Relaxed crystal structures

HfMn2C2 (P63/mmc), relaxed in r2SCAN:
{"group": "P6_3/mmc", "cell": {"a": 3.047, "c": 14.033}, "sites": [["Hf", "2c", "1/3", "2/3", 0.25], ["Mn", "4f", "1/3", "2/3", 0.5799], ["C", "4e", 0, 0, 0.1414]]}

HfMn2C2 (P-3m1), relaxed in r2SCAN:
{"group": "P-3m1", "cell": {"a": 3.29, "c": 5.689}, "sites": [["Hf", "1a", 0, 0, 0], ["Mn", "2d", "1/3", "2/3", 0.6347], ["C", "2d", "1/3", "2/3", 0.2612]]}

HfMn2C2 (R-3m), relaxed in r2SCAN:
{"group": "R-3m", "cell": {"a": 3.055, "c": 20.951}, "sites": [["Hf", "3a", 0, 0, 0], ["Mn", "6c", 0, 0, 0.2198], ["C", "6c", 0, 0, 0.4036]]}

HfMn2C2 (P-1), relaxed in r2SCAN:
{"group": "P-1", "cell": {"a": 5.672, "b": 5.672, "c": 24.403, "alpha": 87.78, "beta": 94.45, "gamma": 120}, "sites": [["C", "1d", 0.5, 0, 0], ["C", "1c", 0, 0.5, 0], ["C", "1e", 0.5, 0.5, 0], ["Mn", "2i", 0.347, 0.6667, 0.0411], ["Mn", "2i", 0.8455, 0.6599, 0.0486], ["Mn", "2i", 0.3563, 0.1694, 0.0486], ["Mn", "2i", 0.8468, 0.1708, 0.0486], ["C", "2i", 0.031, 0, 0.093], ["Mn", "2i", 0.714, 0.3333, 0.1421], ["Mn", "2i", 0.2182, 0.3378, 0.1368], ["Mn", "2i", 0.7077, 0.8348, 0.1368], ["Mn", "2i", 0.2107, 0.8271, 0.1368], ["C", "2i", 0.5507, 0.0001, 0.1839], ["C", "2i", 0.0611, 0.4893, 0.1839], ["C", "2i", 0.5718, 0.5104, 0.1839], ["Mn", "2i", 0.4084, 0.6667, 0.2253], ["Mn", "2i", 0.9238, 0.6593, 0.2317], ["Mn", "2i", 0.4177, 0.1873, 0.2317], ["Mn", "2i", 0.8899, 0.1533, 0.2317], ["C", "2i", 0.0922, 0, 0.2769], ["C", "2i", 0.7601, 0.3332, 0.2809], ["Hf", "2i", 0.4445, 0.0046, 0.3379], ["Hf", "2i", 0.1078, 0.3273, 0.3379], ["Hf", "2i", 0.7852, 0.6679, 0.3379], ["C", "2i", 0.7986, 0.0027, 0.3883], ["C", "2i", 0.1266, 0.6664, 0.3883], ["C", "2i", 0.4629, 0.3307, 0.3884], ["Hf", "2i", 0.149, 0.0002, 0.4464], ["Hf", "2i", 0.4818, 0.6665, 0.4454], ["Hf", "2i", 0.8152, 0.3332, 0.4465], ["C", "1f", 0.5, 0, 0.5], ["C", "2i", 0.1669, 0.3336, 0.5]]}

HfMn2C2 (P-421m), relaxed in r2SCAN:
{"group": "P-42_1m", "cell": {"a": 4.656, "c": 41.936}, "sites": [["Hf", "4e", 0.2439, 0.7439, 0.1925], ["Hf", "4e", 0.2493, 0.7493, 0.8622], ["Hf", "4e", 0.2501, 0.7501, 0.0829], ["Hf", "4e", 0.2502, 0.7502, 0.9724], ["Mn", "4e", 0.2005, 0.7005, 0.4128], ["Mn", "4e", 0.2005, 0.7005, 0.4826], ["Mn", "4e", 0.2003, 0.7003, 0.6221], ["Mn", "4e", 0.1998, 0.6998, 0.6921], ["Mn", "4e", 0.2008, 0.7008, 0.3432], ["Mn", "4e", 0.2005, 0.7005, 0.5523], ["Mn", "4e", 0.203, 0.703, 0.274], ["Mn", "4e", 0.2163, 0.7163, 0.7606], ["C", "2c", 0, 0.5, 0.2408], ["C", "2c", 0, 0.5, 0.3085], ["C", "2c", 0, 0.5, 0.378], ["C", "2c", 0, 0.5, 0.4477], ["C", "2c", 0, 0.5, 0.5174], ["C", "2c", 0, 0.5, 0.5873], ["C", "2c", 0, 0.5, 0.6571], ["C", "2c", 0, 0.5, 0.7278], ["C", "4e", 0.2393, 0.7393, 0.8081], ["C", "4e", 0.2484, 0.7484, 0.1385], ["C", "4e", 0.2496, 0.7496, 0.0277], ["C", "4e", 0.2498, 0.7498, 0.9171]]}
